Relaxed structures: Fm-3m LiBr(100) on Fm-3m KF(100)

1 cell of LiBr(100) on 1 of KF(100), with [01-1] along [011]; the film is strained by −3.0% and −3.0% in the plane and +2.4% along its normal. The learned potential PET-MAD placed the film on the substrate, for up to three pairs of terminations. DFT then relaxed up to 6 Å on each side of the interface, with the rest of the substrate held and the rest of the film rigid, and the same atoms of each slab alone.

The interface (7 Br, 7 F, 7 K and 7 Li atoms), relaxed in r2SCAN+rVV10:
28
Lattice="3.7311 0 0 0 3.7311 0 0 0 50.4" pbc="T T F"
K 0 0 7.344
F 1.865 1.864 7.366
F 0.004 0.005 9.977
K 1.875 1.873 9.99
K 0 0 12.634
F 1.866 1.866 12.634
F 0 0 15.272
K 1.866 1.866 15.272
K 0 0 17.91
F 1.866 1.866 17.91
K 1.881 1.856 20.574
F 0.016 3.722 20.557
K 0.033 3.721 23.189
F 1.902 1.857 23.283
Li 1.912 1.846 26.301
Br 0.049 3.709 26.352
Br 1.917 1.841 29.126
Li 0.049 3.708 29.13
Li 1.919 1.839 31.906
Br 0.053 3.705 31.906
Br 1.919 1.839 34.691
Li 0.053 3.705 34.691
Li 1.919 1.839 37.476
Br 0.053 3.705 37.476
Br 1.913 1.837 40.206
Li 0.049 3.708 40.325
Li 1.927 1.839 42.788
Br 0.063 3.7 43.047

The strained slab of Fm-3m LiBr(100) alone (7 Br and 7 Li atoms), relaxed in r2SCAN+rVV10:
14
Lattice="3.7311 0 0 0 3.7311 0 0 0 30.24" pbc="T T F"
Br 0.062 3.695 6.761
Li 1.919 1.832 7.024
Li 0.055 3.7 9.487
Br 1.926 1.837 9.604
Li 1.922 1.836 12.338
Br 0.057 3.701 12.338
Br 1.922 1.836 15.123
Li 0.057 3.701 15.123
Li 1.922 1.836 17.908
Br 0.057 3.701 17.908
Br 1.916 1.833 20.638
Li 0.053 3.704 20.757
Li 1.931 1.835 23.22
Br 0.067 3.697 23.479
